Relaxed structures from a DFT study of gaseous GePhCl3; name: trichloro(phenyl)germane

They can include metastable forms and fragments. An ion may have rearranged or come apart. Learned potentials proposed many of the starting structures.

The neutral form of GePhCl3 (6 C, 3 Cl, 1 Ge and 5 H atoms, singlet), relaxed in ωB97X-D3(BJ):
15
pbc="F F F"
Ge -2.303 0.204 0.773
C 0.512 -0.326 1.063
C 1.833 -0.426 0.624
C 2.144 -0.176 -0.715
C 1.137 0.173 -1.618
C -0.185 0.274 -1.184
C -0.498 0.026 0.158
H 0.269 -0.529 2.11
H 2.621 -0.702 1.329
H 3.179 -0.257 -1.058
H 1.382 0.364 -2.666
H -0.974 0.54 -1.893
Cl -2.71 2.139 1.561
Cl -2.72 -1.186 2.328
Cl -3.687 -0.12 -0.81

The cation of GePhCl3 (6 C, 3 Cl, 1 Ge and 5 H atoms, charge +1, doublet), relaxed in ωB97X-D3(BJ):
15
pbc="F F F"
Ge -2.399 0.261 0.779
C 0.498 -0.126 1.065
C 1.867 -0.279 0.653
C 2.177 -0.24 -0.683
C 1.128 -0.048 -1.625
C -0.242 0.104 -1.208
C -0.562 0.066 0.126
H 0.27 -0.159 2.138
H 2.64 -0.423 1.412
H 3.207 -0.352 -1.031
H 1.364 -0.015 -2.695
H -1.013 0.25 -1.971
Cl -2.409 1.907 2.09
Cl -2.866 -1.503 1.825
Cl -3.66 0.555 -0.874

The anion of GePhCl3 (6 C, 3 Cl, 1 Ge and 5 H atoms, charge -1, doublet), relaxed in ωB97X-D3(BJ):
15
pbc="F F F"
Ge -0.183 -2.496 -0.634
C 0.447 0.364 -1.13
C 0.602 1.71 -0.782
C 0.318 2.135 0.518
C -0.119 1.206 1.467
C -0.262 -0.138 1.117
C 0.014 -0.576 -0.186
H 0.654 0.037 -2.153
H 0.941 2.431 -1.533
H 0.436 3.189 0.792
H -0.345 1.53 2.489
H -0.589 -0.863 1.868
Cl -0.261 -2.325 -3.002
Cl -2.34 -2.822 -0.222
Cl 0.685 -3.382 1.391

The neutral form of GePhCl2 (6 C, 2 Cl, 1 Ge and 5 H atoms, doublet), relaxed in ωB97X-D3(BJ):
14
pbc="F F F"
Ge -2.568 -0.091 0.842
C 0.271 -0.696 0.97
C 1.581 -0.733 0.49
C 1.883 -0.182 -0.757
C 0.879 0.408 -1.528
C -0.433 0.447 -1.053
C -0.736 -0.098 0.202
H 0.037 -1.118 1.952
H 2.369 -1.192 1.094
H 2.911 -0.212 -1.132
H 1.118 0.842 -2.503
H -1.217 0.918 -1.653
Cl -3.547 1.673 0.081
Cl -2.547 0.034 2.994

The cation of GePhCl2 (6 C, 2 Cl, 1 Ge and 5 H atoms, charge +1, singlet), relaxed in ωB97X-D3(BJ):
14
pbc="F F F"
Ge -2.326 0.315 1.034
C 0.417 -0.372 1.099
C 1.673 -0.541 0.527
C 1.865 -0.254 -0.83
C 0.812 0.204 -1.633
C -0.452 0.38 -1.081
C -0.64 0.088 0.285
H 0.259 -0.594 2.158
H 2.506 -0.897 1.137
H 2.856 -0.389 -1.272
H 0.982 0.423 -2.689
H -1.279 0.738 -1.701
Cl -3.947 0.979 -0.047
Cl -2.727 -0.078 3.014

The anion of GePhCl2 (6 C, 2 Cl, 1 Ge and 5 H atoms, charge -1, singlet), relaxed in ωB97X-D3(BJ):
14
pbc="F F F"
Ge -2.101 -0.747 1.792
C 0.629 -1.018 0.709
C 1.749 -0.768 -0.097
C 1.689 0.229 -1.072
C 0.509 0.968 -1.231
C -0.598 0.705 -0.424
C -0.559 -0.293 0.563
H 0.687 -1.804 1.474
H 2.667 -1.351 0.037
H 2.559 0.434 -1.706
H 0.457 1.753 -1.994
H -1.519 1.283 -0.553
Cl -3.667 -0.834 0.097
Cl -2.502 1.444 2.403
